Relaxed structures from a DFT study of butane adsorbed on bare Cu(111)

They can include metastable forms and reference structures, such as a clean host or a free molecule. Learned potentials proposed many of the starting structures, and made any amorphous part.

A slab (C4Cu64H10), relaxed in r2SCAN+rVV10 with the first 32 atoms held:
78
Lattice="10.07 0 0 -5.035 8.7209 0 0 0 27" pbc="T T F"
Cu 0 1.454 5
Cu 2.518 1.454 5
Cu 5.035 1.454 5
Cu 7.553 1.454 5
Cu -1.259 3.634 5
Cu 1.259 3.634 5
Cu 3.776 3.634 5
Cu 6.294 3.634 5
Cu -2.518 5.814 5
Cu 0 5.814 5
Cu 2.518 5.814 5
Cu 5.035 5.814 5
Cu -3.776 7.994 5
Cu -1.259 7.994 5
Cu 1.259 7.994 5
Cu 3.776 7.994 5
Cu 1.259 0.727 7.056
Cu 3.776 0.727 7.056
Cu 6.294 0.727 7.056
Cu 8.811 0.727 7.056
Cu 0 2.907 7.056
Cu 2.518 2.907 7.056
Cu 5.035 2.907 7.056
Cu 7.553 2.907 7.056
Cu -1.259 5.087 7.056
Cu 1.259 5.087 7.056
Cu 3.776 5.087 7.056
Cu 6.294 5.087 7.056
Cu -2.518 7.267 7.056
Cu 0 7.267 7.056
Cu 2.518 7.267 7.056
Cu 5.035 7.267 7.056
Cu 2.48 0.02 9.097
Cu 4.998 0.02 9.095
Cu 7.515 0.021 9.098
Cu 10.032 0.02 9.098
Cu 1.221 2.201 9.104
Cu 3.739 2.202 9.1
Cu 6.256 2.202 9.094
Cu 8.774 2.201 9.098
Cu -0.038 4.382 9.097
Cu 2.48 4.382 9.1
Cu 4.998 4.382 9.097
Cu 7.514 4.383 9.093
Cu -1.297 6.561 9.095
Cu 1.221 6.562 9.097
Cu 3.739 6.561 9.096
Cu 6.257 6.561 9.095
Cu -0.053 1.476 11.127
Cu 2.473 1.473 11.128
Cu 4.993 1.477 11.123
Cu 7.501 1.48 11.126
Cu -1.311 3.663 11.121
Cu 1.208 3.667 11.127
Cu 3.733 3.664 11.127
Cu 6.25 3.66 11.125
Cu -2.565 5.84 11.129
Cu -0.049 5.844 11.127
Cu 2.469 5.845 11.126
Cu 4.989 5.843 11.126
Cu -3.824 8.016 11.125
Cu -1.304 8.018 11.127
Cu 1.211 8.021 11.131
Cu 3.726 8.018 11.127
H 2.499 1.517 13.494
H 1.131 3.582 13.507
H -0.04 1.332 13.556
H 3.671 3.767 13.57
H 4.624 2.491 14.335
H -0.993 2.597 14.337
C -0.063 2.028 14.408
C 2.471 2.159 14.394
C 1.16 2.929 14.399
C 3.694 3.06 14.413
H 2.497 1.468 15.244
H -0.101 1.419 15.314
H 1.134 3.61 15.257
H 3.733 3.658 15.327

A slab (C4Cu64H10), relaxed in r2SCAN+rVV10 with the first 32 atoms held:
78
Lattice="10.07 0 0 -5.035 8.7209 0 0 0 27" pbc="T T F"
Cu 0 1.454 5
Cu 2.518 1.454 5
Cu 5.035 1.454 5
Cu 7.553 1.454 5
Cu -1.259 3.634 5
Cu 1.259 3.634 5
Cu 3.776 3.634 5
Cu 6.294 3.634 5
Cu -2.518 5.814 5
Cu 0 5.814 5
Cu 2.518 5.814 5
Cu 5.035 5.814 5
Cu -3.776 7.994 5
Cu -1.259 7.994 5
Cu 1.259 7.994 5
Cu 3.776 7.994 5
Cu 1.259 0.727 7.056
Cu 3.776 0.727 7.056
Cu 6.294 0.727 7.056
Cu 8.811 0.727 7.056
Cu 0 2.907 7.056
Cu 2.518 2.907 7.056
Cu 5.035 2.907 7.056
Cu 7.553 2.907 7.056
Cu -1.259 5.087 7.056
Cu 1.259 5.087 7.056
Cu 3.776 5.087 7.056
Cu 6.294 5.087 7.056
Cu -2.518 7.267 7.056
Cu 0 7.267 7.056
Cu 2.518 7.267 7.056
Cu 5.035 7.267 7.056
Cu 2.482 0.022 9.095
Cu 4.998 0.022 9.097
Cu 7.516 0.022 9.099
Cu 10.033 0.022 9.1
Cu 1.223 2.202 9.097
Cu 3.74 2.203 9.095
Cu 6.256 2.202 9.097
Cu 8.774 2.202 9.104
Cu -0.037 4.383 9.098
Cu 2.482 4.382 9.095
Cu 4.997 4.382 9.094
Cu 7.516 4.382 9.098
Cu -1.296 6.563 9.097
Cu 1.223 6.563 9.096
Cu 3.739 6.562 9.097
Cu 6.256 6.562 9.094
Cu -0.039 1.482 11.128
Cu 2.475 1.481 11.126
Cu 4.985 1.481 11.128
Cu 7.499 1.481 11.128
Cu -1.304 3.668 11.127
Cu 1.216 3.664 11.124
Cu 3.73 3.661 11.129
Cu 6.243 3.663 11.122
Cu -2.565 5.845 11.126
Cu -0.046 5.845 11.126
Cu 2.47 5.839 11.126
Cu 4.99 5.839 11.125
Cu -3.817 8.018 11.122
Cu -1.305 8.022 11.13
Cu 1.209 8.02 11.127
Cu 3.729 8.016 11.126
H -0.011 1.431 13.477
H 7.587 1.579 13.539
H -1.124 3.72 13.553
H 3.669 8.009 13.59
H 5.266 7.829 14.323
C -0.563 1.136 14.39
C 8.183 1.884 14.418
C -1.719 3.394 14.419
H 7.392 3.913 14.369
C 4.309 8.347 14.418
H 0.066 1.465 15.225
H 7.6 1.568 15.29
H -1.191 3.734 15.313
H 3.831 8.017 15.344

A slab (C4Cu64H10), relaxed in r2SCAN+rVV10 with the first 32 atoms held:
78
Lattice="10.07 0 0 -5.035 8.7209 0 0 0 27" pbc="T T F"
Cu 0 1.454 5
Cu 2.518 1.454 5
Cu 5.035 1.454 5
Cu 7.553 1.454 5
Cu -1.259 3.634 5
Cu 1.259 3.634 5
Cu 3.776 3.634 5
Cu 6.294 3.634 5
Cu -2.518 5.814 5
Cu 0 5.814 5
Cu 2.518 5.814 5
Cu 5.035 5.814 5
Cu -3.776 7.994 5
Cu -1.259 7.994 5
Cu 1.259 7.994 5
Cu 3.776 7.994 5
Cu 1.259 0.727 7.056
Cu 3.776 0.727 7.056
Cu 6.294 0.727 7.056
Cu 8.811 0.727 7.056
Cu 0 2.907 7.056
Cu 2.518 2.907 7.056
Cu 5.035 2.907 7.056
Cu 7.553 2.907 7.056
Cu -1.259 5.087 7.056
Cu 1.259 5.087 7.056
Cu 3.776 5.087 7.056
Cu 6.294 5.087 7.056
Cu -2.518 7.267 7.056
Cu 0 7.267 7.056
Cu 2.518 7.267 7.056
Cu 5.035 7.267 7.056
Cu 2.479 0.023 9.095
Cu 4.999 0.021 9.1
Cu 7.515 0.022 9.103
Cu 10.035 0.022 9.094
Cu 1.223 2.202 9.096
Cu 3.737 2.203 9.094
Cu 6.257 2.202 9.1
Cu 8.775 2.202 9.099
Cu -0.036 4.38 9.095
Cu 2.481 4.38 9.094
Cu 4.997 4.382 9.097
Cu 7.515 4.382 9.099
Cu -1.296 6.562 9.098
Cu 1.222 6.563 9.102
Cu 3.74 6.561 9.095
Cu 6.257 6.562 9.097
Cu -0.042 1.48 11.126
Cu 2.47 1.481 11.129
Cu 4.982 1.487 11.121
Cu 7.509 1.487 11.13
Cu -1.304 3.663 11.128
Cu 1.213 3.66 11.129
Cu 3.729 3.66 11.13
Cu 6.245 3.665 11.129
Cu -2.566 5.841 11.131
Cu -0.051 5.835 11.124
Cu 2.477 5.834 11.119
Cu 4.99 5.84 11.13
Cu -3.822 8.021 11.13
Cu -1.314 8.021 11.121
Cu 1.212 8.022 11.133
Cu 3.74 8.018 11.118
H 1.11 8.146 13.169
H 7.312 1.635 13.564
H 0.112 6.001 13.966
H 2.253 7.258 14.169
C 1.301 7.8 14.211
H 8.531 0.758 14.492
C 7.564 1.263 14.568
C 0.172 6.874 14.623
H -0.792 7.388 14.578
C 6.482 0.322 15.074
H 5.521 0.847 15.112
H 7.686 2.137 15.211
H 0.314 6.513 15.645
H 6.706 0.015 16.102

A slab (C4Cu64H10), relaxed in rev-vdW-DF2 with the first 32 atoms held:
78
Lattice="10.204 0 0 -5.102 8.8369 0 0 0 27.3591" pbc="T T F"
Cu 0 1.473 5.066
Cu 2.551 1.473 5.066
Cu 5.102 1.473 5.066
Cu 7.653 1.473 5.066
Cu -1.276 3.682 5.066
Cu 1.276 3.682 5.066
Cu 3.826 3.682 5.066
Cu 6.378 3.682 5.066
Cu -2.551 5.891 5.066
Cu 0 5.891 5.066
Cu 2.551 5.891 5.066
Cu 5.102 5.891 5.066
Cu -3.826 8.1 5.066
Cu -1.276 8.1 5.066
Cu 1.276 8.1 5.066
Cu 3.826 8.1 5.066
Cu 1.276 0.737 7.15
Cu 3.826 0.737 7.15
Cu 6.378 0.737 7.15
Cu 8.928 0.737 7.15
Cu 0 2.946 7.15
Cu 2.551 2.946 7.15
Cu 5.102 2.946 7.15
Cu 7.653 2.946 7.15
Cu -1.276 5.155 7.15
Cu 1.276 5.155 7.15
Cu 3.826 5.155 7.15
Cu 6.378 5.155 7.15
Cu -2.551 7.364 7.15
Cu 0 7.364 7.15
Cu 2.552 7.364 7.15
Cu 5.102 7.364 7.15
Cu 2.518 0.018 9.216
Cu 5.069 0.018 9.214
Cu 7.62 0.019 9.216
Cu 10.171 0.019 9.216
Cu 1.243 2.229 9.22
Cu 3.793 2.229 9.217
Cu 6.345 2.229 9.213
Cu 8.895 2.229 9.216
Cu -0.033 4.439 9.216
Cu 2.518 4.439 9.216
Cu 5.07 4.439 9.214
Cu 7.62 4.439 9.213
Cu -1.309 6.647 9.215
Cu 1.242 6.648 9.216
Cu 3.794 6.647 9.216
Cu 6.345 6.647 9.215
Cu -0.043 1.494 11.273
Cu 2.513 1.491 11.274
Cu 5.066 1.494 11.27
Cu 7.611 1.496 11.275
Cu -1.318 3.708 11.271
Cu 1.235 3.712 11.274
Cu 3.79 3.709 11.27
Cu 6.34 3.706 11.273
Cu -2.591 5.915 11.278
Cu -0.041 5.917 11.277
Cu 2.511 5.919 11.276
Cu 5.063 5.917 11.276
Cu -3.867 8.122 11.275
Cu -1.314 8.123 11.277
Cu 1.235 8.124 11.279
Cu 3.785 8.124 11.277
H 2.562 1.538 13.779
H 1.295 3.675 13.774
H 3.879 3.711 13.84
H -0.021 1.502 13.863
C 0.019 2.201 14.719
C 2.567 2.187 14.681
H 4.746 2.389 14.653
H -0.883 2.831 14.671
C 1.296 3.033 14.682
C 3.844 3.019 14.703
H 2.551 1.496 15.543
H 1.317 3.732 15.537
H -0.036 1.595 15.637
H 3.906 3.635 15.614

A slab (C4Cu64H10), relaxed in vdW-DF2 with the first 32 atoms held:
78
Lattice="10.6168 0 0 -5.3084 9.1944 0 0 0 28.4661" pbc="T T F"
Cu 0 1.533 5.271
Cu 2.655 1.533 5.271
Cu 5.308 1.533 5.271
Cu 7.963 1.533 5.271
Cu -1.327 3.831 5.271
Cu 1.327 3.831 5.271
Cu 3.981 3.831 5.271
Cu 6.636 3.831 5.271
Cu -2.655 6.13 5.271
Cu 0 6.13 5.271
Cu 2.655 6.13 5.271
Cu 5.308 6.13 5.271
Cu -3.981 8.428 5.271
Cu -1.327 8.428 5.271
Cu 1.327 8.428 5.271
Cu 3.981 8.428 5.271
Cu 1.327 0.766 7.439
Cu 3.981 0.766 7.439
Cu 6.636 0.766 7.439
Cu 9.289 0.766 7.439
Cu 0 3.065 7.439
Cu 2.655 3.065 7.439
Cu 5.308 3.065 7.439
Cu 7.963 3.065 7.439
Cu -1.327 5.363 7.439
Cu 1.327 5.363 7.439
Cu 3.981 5.363 7.439
Cu 6.636 5.363 7.439
Cu -2.655 7.662 7.439
Cu 0 7.662 7.439
Cu 2.655 7.662 7.439
Cu 5.308 7.662 7.439
Cu 2.632 0.011 9.587
Cu 5.286 0.012 9.587
Cu 7.939 0.013 9.589
Cu 10.594 0.011 9.587
Cu 1.304 2.312 9.588
Cu 3.959 2.311 9.588
Cu 6.613 2.312 9.587
Cu 9.266 2.312 9.588
Cu -0.024 4.611 9.587
Cu 2.632 4.611 9.587
Cu 5.287 4.611 9.587
Cu 7.94 4.611 9.587
Cu -1.35 6.908 9.588
Cu 1.304 6.909 9.589
Cu 3.959 6.909 9.588
Cu 6.613 6.908 9.588
Cu -0.025 1.542 11.736
Cu 2.634 1.54 11.734
Cu 5.288 1.544 11.739
Cu 7.939 1.545 11.743
Cu -1.351 3.845 11.74
Cu 1.303 3.847 11.737
Cu 3.961 3.846 11.735
Cu 6.615 3.843 11.742
Cu -2.676 6.142 11.745
Cu -0.023 6.143 11.744
Cu 2.631 6.144 11.742
Cu 5.287 6.143 11.743
Cu -4.004 8.439 11.74
Cu -1.349 8.44 11.743
Cu 1.304 8.441 11.745
Cu 3.958 8.44 11.743
H 0.058 1.495 14.61
H 2.667 1.582 14.56
H 1.327 3.693 14.591
H 3.937 3.78 14.62
H 4.829 2.491 15.434
C 0.084 2.156 15.484
C 2.655 2.219 15.457
H -0.826 2.762 15.466
C 1.348 3.035 15.472
C 3.92 3.097 15.477
H 2.667 1.537 16.315
H 1.344 3.697 16.346
H 0.053 1.524 16.376
H 3.961 3.706 16.385

The free adsorbate (C4H10), relaxed in rev-vdW-DF2:
14
C4H10
C 1.944 0.202 0.086
C 0.549 -0.315 0.428
C -0.549 0.315 -0.428
C -1.944 -0.202 -0.086
H 2.008 1.291 0.231
H 2.196 -0.007 -0.965
H 2.717 -0.265 0.714
H 0.517 -1.412 0.305
H 0.331 -0.122 1.493
H -0.331 0.121 -1.493
H -0.517 1.411 -0.306
H -2.008 -1.291 -0.23
H -2.717 0.265 -0.713
H -2.195 0.007 0.965

The free adsorbate (C4H10), relaxed in vdW-DF2:
14
C4H10
C 1.962 0.204 0.086
C 0.554 -0.317 0.431
C -0.554 0.317 -0.432
C -1.962 -0.204 -0.086
H 2.025 1.286 0.232
H 2.211 -0.005 -0.957
H 2.725 -0.262 0.713
H 0.526 -1.406 0.307
H 0.341 -0.123 1.488
H -0.341 0.122 -1.489
H -0.526 1.406 -0.308
H -2.024 -1.286 -0.231
H -2.725 0.263 -0.712
H -2.21 0.005 0.958
